Relaxed crystal structures

Al3AsSe3 (Cm), relaxed in r2SCAN+rVV10:
{"group": "Cm", "cell": {"a": 12.987, "b": 3.879, "c": 6.803, "beta": 99.13}, "sites": [["Al", "2a", 0, 0, 0], ["Al", "2a", 0.2304, 0, 0.7678], ["Al", "2a", 0.4935, 0, 0.5046], ["As", "2a", 0.4221, 0, 0.8142], ["Se", "2a", 0.1805, 0, 0.0788], ["Se", "2a", 0.6808, 0, 0.5493], ["Se", "2a", 0.9248, 0, 0.3109]]}

HgBeSe2 (I-42d), relaxed in r2SCAN:
{"group": "I-42d", "cell": {"a": 5.743, "c": 10.848}, "sites": [["Hg", "4a", 0, 0, 0], ["Be", "4b", 0, 0, 0.5], ["Se", "8d", 0.3128, 0.25, 0.125]]}
